Relaxed structures from a DFT study of B at the Σ11 (113)[1-10] symmetric tilt grain boundary in fcc Rh

They can include metastable forms and reference structures, such as a clean host or a free molecule. Learned potentials proposed many of the starting structures, and made any amorphous part.

A periodic cell (BRh168), relaxed in r2SCAN with the first 21 atoms held:
169
Lattice="9.4061 4.4566 0 0 8.9132 0 0 0 27.7499" pbc="T T T"
Rh 1.344 3.24 0
Rh 4.031 3.24 0
Rh 6.719 3.24 0
Rh 0 7.696 0
Rh 2.687 7.696 0
Rh 5.375 7.696 0
Rh 8.062 7.696 0
Rh 0 1.211 1.266
Rh 1.344 5.667 1.266
Rh 4.031 5.668 1.266
Rh 6.719 5.668 1.266
Rh 2.687 10.124 1.266
Rh 5.375 10.124 1.266
Rh 8.062 10.124 1.266
Rh 0 1.211 26.484
Rh 1.344 5.667 26.484
Rh 4.031 5.668 26.484
Rh 6.719 5.668 26.484
Rh 2.687 10.124 26.484
Rh 5.375 10.124 26.484
Rh 8.062 10.124 26.484
Rh 2.686 3.65 2.321
Rh 5.373 3.65 2.32
Rh 1.342 8.107 2.321
Rh 4.029 8.107 2.32
Rh 6.717 8.107 2.321
Rh 9.405 8.107 2.321
Rh 8.061 12.564 2.321
Rh 1.343 1.631 3.501
Rh -0.001 6.088 3.501
Rh 2.687 6.088 3.501
Rh 5.373 6.087 3.5
Rh 8.062 6.087 3.5
Rh 4.03 10.544 3.5
Rh 6.718 10.544 3.5
Rh 1.343 4.056 4.637
Rh 4.029 4.055 4.635
Rh 6.719 4.056 4.635
Rh -0.001 8.512 4.637
Rh 2.686 8.512 4.637
Rh 5.372 8.512 4.635
Rh 8.062 8.512 4.635
Rh 2.685 2.031 5.781
Rh 1.341 6.49 5.781
Rh 4.028 6.489 5.779
Rh 6.716 6.488 5.776
Rh 9.404 6.488 5.78
Rh 5.373 10.945 5.776
Rh 8.06 10.945 5.779
Rh -0.001 4.466 6.923
Rh 2.685 4.465 6.923
Rh 5.372 4.465 6.918
Rh 8.062 4.466 6.925
Rh 1.342 8.922 6.928
Rh 4.029 8.922 6.925
Rh 6.719 8.921 6.918
Rh 1.343 2.441 8.066
Rh 4.033 2.441 8.064
Rh 0 6.898 8.068
Rh 2.687 6.899 8.068
Rh 5.375 6.899 8.063
Rh 8.059 6.897 8.064
Rh 6.717 11.356 8.063
Rh 1.343 4.874 9.213
Rh 4.035 4.871 9.207
Rh 6.711 4.871 9.203
Rh 9.405 4.874 9.217
Rh 2.686 9.331 9.217
Rh 5.38 9.328 9.204
Rh 8.055 9.328 9.207
Rh 2.697 2.835 10.335
Rh 1.342 7.304 10.346
Rh 4.037 7.297 10.339
Rh 9.393 7.292 10.334
Rh 8.052 11.754 10.339
Rh 5.374 2.839 10.354
Rh 6.715 7.295 10.354
Rh 2.719 5.299 11.514
Rh 5.374 5.276 11.529
Rh 8.044 5.27 11.499
Rh 4.047 9.727 11.5
Rh 6.717 9.733 11.529
Rh 9.372 9.757 11.512
Rh 1.343 0.827 11.569
Rh 1.341 3.369 12.475
Rh 4.028 3.249 12.605
Rh 6.719 3.26 12.601
Rh 2.688 7.667 12.58
Rh 5.37 7.717 12.601
Rh 8.06 7.705 12.605
Rh 9.4 12.124 12.58
B 1.343 2.023 13.897
Rh 9.156 5.416 13.869
Rh 1.34 5.721 13.875
Rh 4.016 5.671 13.873
Rh 6.627 5.711 13.874
Rh 2.933 9.87 13.87
Rh 8.07 10.126 13.873
Rh 5.461 10.167 13.873
Rh 4.025 3.252 15.145
Rh 6.716 3.263 15.148
Rh 5.372 7.719 15.149
Rh 8.063 7.708 15.145
Rh 2.689 7.67 15.168
Rh 9.398 12.129 15.168
Rh 1.341 3.387 15.286
Rh 1.343 0.835 16.173
Rh 2.723 5.309 16.239
Rh 5.375 5.28 16.22
Rh 8.044 5.274 16.246
Rh 4.047 9.73 16.246
Rh 6.717 9.736 16.22
Rh 9.368 9.767 16.239
Rh 2.699 2.838 17.417
Rh 5.374 2.841 17.395
Rh 1.341 7.311 17.401
Rh 4.039 7.301 17.41
Rh 6.716 7.297 17.395
Rh 9.391 7.295 17.417
Rh 8.051 11.759 17.41
Rh 1.342 4.877 18.536
Rh 4.035 4.873 18.543
Rh 6.711 4.874 18.547
Rh 9.405 4.877 18.532
Rh 2.686 9.333 18.532
Rh 5.379 9.331 18.546
Rh 8.055 9.33 18.544
Rh 1.343 2.445 19.684
Rh 4.033 2.444 19.686
Rh -0.001 6.901 19.68
Rh 2.686 6.902 19.68
Rh 5.375 6.903 19.687
Rh 8.058 6.9 19.686
Rh 6.717 11.359 19.687
Rh 2.685 4.468 20.827
Rh 5.372 4.467 20.832
Rh 8.062 4.468 20.825
Rh 1.342 8.924 20.821
Rh 4.029 8.925 20.825
Rh 6.718 8.924 20.832
Rh 9.405 8.924 20.827
Rh 2.685 2.033 21.969
Rh 1.341 6.491 21.968
Rh 4.028 6.49 21.971
Rh 6.715 6.489 21.974
Rh 9.403 6.489 21.97
Rh 5.373 10.946 21.974
Rh 8.061 10.947 21.971
Rh 1.342 4.058 23.112
Rh 4.029 4.058 23.115
Rh 6.719 4.058 23.114
Rh 0 8.515 23.113
Rh 2.685 8.515 23.113
Rh 5.371 8.514 23.114
Rh 8.061 8.515 23.115
Rh 1.342 1.632 24.249
Rh 2.686 6.089 24.249
Rh 9.405 10.546 24.249
Rh 5.373 6.088 24.25
Rh 8.062 6.088 24.25
Rh 4.029 10.545 24.251
Rh 6.718 10.545 24.25
Rh 5.373 3.65 25.43
Rh 2.685 3.65 25.429
Rh 1.341 8.107 25.429
Rh 4.029 8.107 25.43
Rh 6.717 8.106 25.429
Rh 9.404 8.107 25.429
Rh 8.06 12.563 25.43

A slab (BRh168), relaxed in r2SCAN with the first 21 atoms held:
169
Lattice="9.4061 4.4566 0 0 8.9132 0 0 0 39.15" pbc="T T F"
Rh 1.341 5.662 18.885
Rh 4.028 5.662 18.885
Rh 6.716 5.662 18.885
Rh 9.403 5.662 18.885
Rh 2.685 10.119 18.885
Rh 5.372 10.119 18.885
Rh 8.059 10.119 18.885
Rh 1.341 3.236 20.149
Rh 4.028 3.236 20.149
Rh 6.716 3.236 20.149
Rh 2.685 7.693 20.149
Rh 5.372 7.693 20.149
Rh 8.059 7.693 20.149
Rh 9.403 12.149 20.149
Rh 1.341 5.663 21.413
Rh 4.028 5.664 21.413
Rh 6.716 5.664 21.413
Rh 9.403 5.664 21.413
Rh 2.685 10.12 21.413
Rh 5.372 10.12 21.413
Rh 8.059 10.12 21.413
B 2.684 4.276 6.438
Rh 1.28 5.754 6.383
Rh 4.087 5.755 6.383
Rh 2.684 10.107 6.445
Rh 6.713 5.713 6.474
Rh 9.366 5.672 6.456
Rh 5.407 10.129 6.456
Rh 8.06 10.169 6.474
Rh 1.276 3.207 7.411
Rh 4.092 3.207 7.412
Rh 6.725 3.27 7.446
Rh 2.684 7.731 7.436
Rh 8.05 7.727 7.447
Rh 5.384 7.742 7.477
Rh 9.393 12.199 7.477
Rh 1.344 0.81 8.639
Rh 2.684 5.26 8.629
Rh 5.373 5.266 8.638
Rh 4.024 9.722 8.64
Rh 9.4 9.722 8.638
Rh 8.056 5.27 8.657
Rh 6.717 9.727 8.657
Rh 2.684 2.834 9.792
Rh 5.372 2.847 9.793
Rh 1.343 7.296 9.769
Rh 4.024 7.295 9.769
Rh 6.714 7.297 9.783
Rh 9.401 7.304 9.792
Rh 8.059 11.753 9.782
Rh 1.344 4.87 10.899
Rh 4.024 4.871 10.899
Rh 6.713 4.869 10.913
Rh 9.403 4.87 10.913
Rh 2.684 9.324 10.913
Rh 5.371 9.327 10.913
Rh 8.062 9.325 10.913
Rh 1.337 2.442 12.056
Rh 4.029 2.442 12.056
Rh -0.001 6.896 12.053
Rh 2.683 6.895 12.053
Rh 5.367 6.896 12.054
Rh 8.052 6.894 12.063
Rh 6.721 11.351 12.063
Rh 2.683 4.464 13.217
Rh 5.368 4.465 13.215
Rh 8.058 4.463 13.216
Rh 1.34 8.92 13.216
Rh 4.026 8.92 13.216
Rh 6.714 8.92 13.217
Rh 9.405 8.922 13.216
Rh 2.683 2.029 14.353
Rh 1.34 6.487 14.351
Rh 4.026 6.487 14.352
Rh 6.714 6.487 14.351
Rh 9.404 6.487 14.351
Rh 5.368 10.944 14.351
Rh 8.058 10.944 14.351
Rh 1.34 4.052 15.505
Rh 4.027 4.052 15.505
Rh 6.714 4.052 15.505
Rh 2.683 8.508 15.505
Rh 5.371 8.508 15.504
Rh 8.059 8.509 15.505
Rh 9.402 12.965 15.504
Rh 1.339 1.626 16.643
Rh 2.683 6.083 16.642
Rh 5.372 6.083 16.641
Rh 8.059 6.083 16.642
Rh 4.028 10.539 16.642
Rh 6.715 10.539 16.642
Rh 9.401 10.54 16.641
Rh 2.684 3.645 17.823
Rh 5.371 3.646 17.821
Rh 1.34 8.101 17.822
Rh 4.028 8.101 17.821
Rh 6.715 8.102 17.821
Rh 9.402 8.103 17.821
Rh 8.058 12.558 17.821
Rh 2.683 3.645 22.473
Rh 5.371 3.645 22.473
Rh 1.339 8.102 22.473
Rh 4.027 8.102 22.473
Rh 6.714 8.102 22.473
Rh 9.402 8.102 22.473
Rh 8.058 12.559 22.473
Rh 1.34 1.626 23.655
Rh 2.683 6.083 23.655
Rh 5.371 6.082 23.655
Rh 8.058 6.082 23.655
Rh 4.027 10.539 23.656
Rh 6.715 10.539 23.655
Rh 9.402 10.539 23.655
Rh 1.339 4.053 24.797
Rh 4.027 4.053 24.797
Rh 6.714 4.052 24.797
Rh 2.683 8.509 24.797
Rh 5.371 8.509 24.797
Rh 8.058 8.509 24.797
Rh 9.402 12.966 24.797
Rh 2.683 2.028 25.935
Rh 1.339 6.485 25.935
Rh 4.026 6.485 25.935
Rh 6.714 6.485 25.935
Rh 9.401 6.485 25.936
Rh 5.37 10.942 25.935
Rh 8.057 10.942 25.935
Rh 2.683 4.461 27.096
Rh 5.37 4.461 27.096
Rh 8.058 4.461 27.096
Rh 1.339 8.917 27.096
Rh 4.027 8.917 27.096
Rh 6.714 8.917 27.096
Rh 9.401 8.917 27.096
Rh 1.34 2.436 28.241
Rh 4.027 2.436 28.24
Rh 2.684 6.892 28.241
Rh 5.371 6.893 28.24
Rh 8.059 6.893 28.24
Rh 6.715 11.349 28.24
Rh 9.402 11.349 28.24
Rh 1.34 4.864 29.371
Rh 4.027 4.864 29.371
Rh 6.715 4.864 29.371
Rh 9.402 4.864 29.371
Rh 2.683 9.321 29.371
Rh 5.371 9.321 29.371
Rh 8.058 9.321 29.371
Rh 2.683 2.82 30.505
Rh 5.371 2.819 30.505
Rh 1.34 7.276 30.505
Rh 4.027 7.276 30.505
Rh 6.715 7.276 30.505
Rh 9.402 7.276 30.505
Rh 8.058 11.733 30.505
Rh 1.341 0.826 31.709
Rh 2.684 5.283 31.709
Rh 5.372 5.283 31.709
Rh 8.059 5.283 31.709
Rh 4.028 9.74 31.709
Rh 6.715 9.74 31.709
Rh 9.403 9.74 31.709
Rh 1.339 3.273 32.672
Rh 4.026 3.273 32.672
Rh 6.714 3.273 32.672
Rh 2.683 7.729 32.672
Rh 5.37 7.729 32.672
Rh 8.057 7.729 32.672
Rh 9.401 12.186 32.672

A slab (BRh167), relaxed in r2SCAN with the first 21 atoms held:
168
Lattice="9.4061 4.4566 0 0 8.9132 0 0 0 39.15" pbc="T T F"
Rh 1.341 5.662 18.885
Rh 4.028 5.662 18.885
Rh 6.716 5.662 18.885
Rh 9.403 5.662 18.885
Rh 2.685 10.119 18.885
Rh 5.372 10.119 18.885
Rh 8.059 10.119 18.885
Rh 1.341 3.236 20.149
Rh 4.028 3.236 20.149
Rh 6.716 3.236 20.149
Rh 2.685 7.693 20.149
Rh 5.372 7.693 20.149
Rh 8.059 7.693 20.149
Rh 9.403 12.149 20.149
Rh 1.341 5.663 21.413
Rh 4.028 5.664 21.413
Rh 6.716 5.664 21.413
Rh 9.403 5.664 21.413
Rh 2.685 10.12 21.413
Rh 5.372 10.12 21.413
Rh 8.059 10.12 21.413
Rh 1.34 5.701 6.478
Rh 4.027 5.701 6.478
Rh 6.714 5.701 6.478
Rh 9.402 5.701 6.478
Rh 2.683 10.157 6.478
Rh 5.371 10.157 6.478
Rh 8.058 10.157 6.478
Rh 1.341 3.256 7.441
Rh 4.029 3.256 7.441
Rh 6.716 3.256 7.441
Rh 2.685 7.712 7.441
Rh 5.372 7.712 7.441
Rh 8.06 7.712 7.441
Rh 9.403 12.169 7.441
Rh 1.34 0.791 8.648
Rh 2.684 5.247 8.648
Rh 5.372 5.247 8.648
Rh 8.059 5.247 8.648
Rh 4.028 9.704 8.648
Rh 6.715 9.704 8.648
Rh 9.403 9.704 8.648
Rh 2.684 2.836 9.777
Rh 5.371 2.836 9.777
Rh 1.34 7.292 9.777
Rh 4.028 7.292 9.777
Rh 6.715 7.292 9.777
Rh 9.402 7.292 9.777
Rh 8.059 11.749 9.777
Rh 1.341 4.864 10.913
Rh 4.028 4.864 10.913
Rh 6.716 4.864 10.913
Rh 9.403 4.864 10.913
Rh 2.685 9.321 10.913
Rh 5.372 9.321 10.913
Rh 8.059 9.321 10.913
Rh 1.34 2.433 12.053
Rh 4.027 2.433 12.053
Rh 2.683 6.89 12.053
Rh 5.371 6.89 12.053
Rh 8.058 6.89 12.053
Rh 6.715 11.346 12.053
Rh 9.402 11.346 12.053
Rh 2.683 4.458 13.217
Rh 5.371 4.458 13.217
Rh 8.058 4.458 13.217
Rh 1.339 8.915 13.217
Rh 4.027 8.915 13.217
Rh 6.714 8.915 13.217
Rh 9.402 8.915 13.217
Rh 2.683 2.026 14.352
Rh 1.339 6.483 14.352
Rh 4.027 6.482 14.352
Rh 6.714 6.482 14.352
Rh 9.402 6.482 14.351
Rh 5.371 10.939 14.351
Rh 8.058 10.939 14.352
Rh 1.34 4.048 15.504
Rh 4.027 4.048 15.504
Rh 6.715 4.048 15.504
Rh 2.684 8.505 15.504
Rh 5.371 8.505 15.504
Rh 8.059 8.505 15.504
Rh 9.402 12.961 15.505
Rh 1.34 1.623 16.642
Rh 2.683 6.08 16.642
Rh 5.371 6.08 16.642
Rh 8.059 6.08 16.642
Rh 4.028 10.537 16.642
Rh 6.715 10.536 16.642
Rh 9.402 10.537 16.642
Rh 2.684 3.644 17.821
Rh 5.371 3.643 17.822
Rh 1.34 8.1 17.822
Rh 4.027 8.1 17.821
Rh 6.715 8.1 17.821
Rh 9.402 8.101 17.822
Rh 8.059 12.557 17.821
Rh 2.683 3.646 22.472
Rh 5.369 3.646 22.475
Rh 1.34 8.101 22.472
Rh 4.028 8.101 22.473
Rh 6.716 8.103 22.475
Rh 9.402 8.102 22.472
Rh 8.057 12.557 22.473
Rh 1.34 1.626 23.656
Rh 2.684 6.081 23.655
Rh 5.375 6.083 23.659
Rh 8.061 6.082 23.655
Rh 4.025 10.539 23.656
Rh 6.711 10.539 23.659
Rh 9.402 10.538 23.655
Rh 1.34 4.052 24.799
Rh 4.025 4.053 24.8
Rh 6.714 4.052 24.795
Rh 2.683 8.508 24.794
Rh 5.372 8.508 24.795
Rh 8.062 8.51 24.799
Rh 9.402 12.964 24.795
Rh 2.68 2.028 25.939
Rh 1.34 6.484 25.934
Rh 4.025 6.483 25.932
Rh 6.715 6.484 25.934
Rh 9.404 6.485 25.938
Rh 5.37 10.941 25.935
Rh 8.06 10.94 25.932
Rh 2.68 4.459 27.107
Rh 5.373 4.461 27.095
Rh 8.062 4.455 27.092
Rh 1.34 8.911 27.095
Rh 4.023 8.912 27.091
Rh 6.712 8.918 27.095
Rh 9.404 8.915 27.107
Rh 1.341 2.432 28.233
Rh 4.036 2.436 28.218
Rh 2.682 6.884 28.243
Rh 5.369 6.89 28.244
Rh 8.05 6.892 28.218
Rh 6.717 11.347 28.245
Rh 9.404 11.34 28.244
Rh -0.001 0.415 29.363
Rh 1.341 4.879 29.396
Rh 4.037 4.864 29.37
Rh 6.72 4.862 29.36
Rh 2.681 9.327 29.363
Rh 5.367 9.318 29.36
Rh 8.05 9.32 29.369
Rh 5.358 2.824 30.502
Rh 1.339 7.283 30.527
Rh 4.022 7.293 30.489
Rh 6.729 7.281 30.503
Rh 8.063 11.749 30.489
Rh 2.703 2.785 30.553
Rh 9.383 7.243 30.553
B 1.341 3.901 31.593
Rh 1.341 0.769 31.668
Rh 5.398 5.283 31.691
Rh 8.066 5.291 31.714
Rh 4.023 9.748 31.713
Rh 6.691 9.739 31.692
Rh 2.763 5.319 31.79
Rh 9.325 9.775 31.791
Rh 4.135 3.256 32.7
Rh 6.733 3.268 32.673
Rh 2.71 7.74 32.695
Rh 5.352 7.725 32.673
Rh 7.95 7.711 32.701
Rh 9.375 12.197 32.696
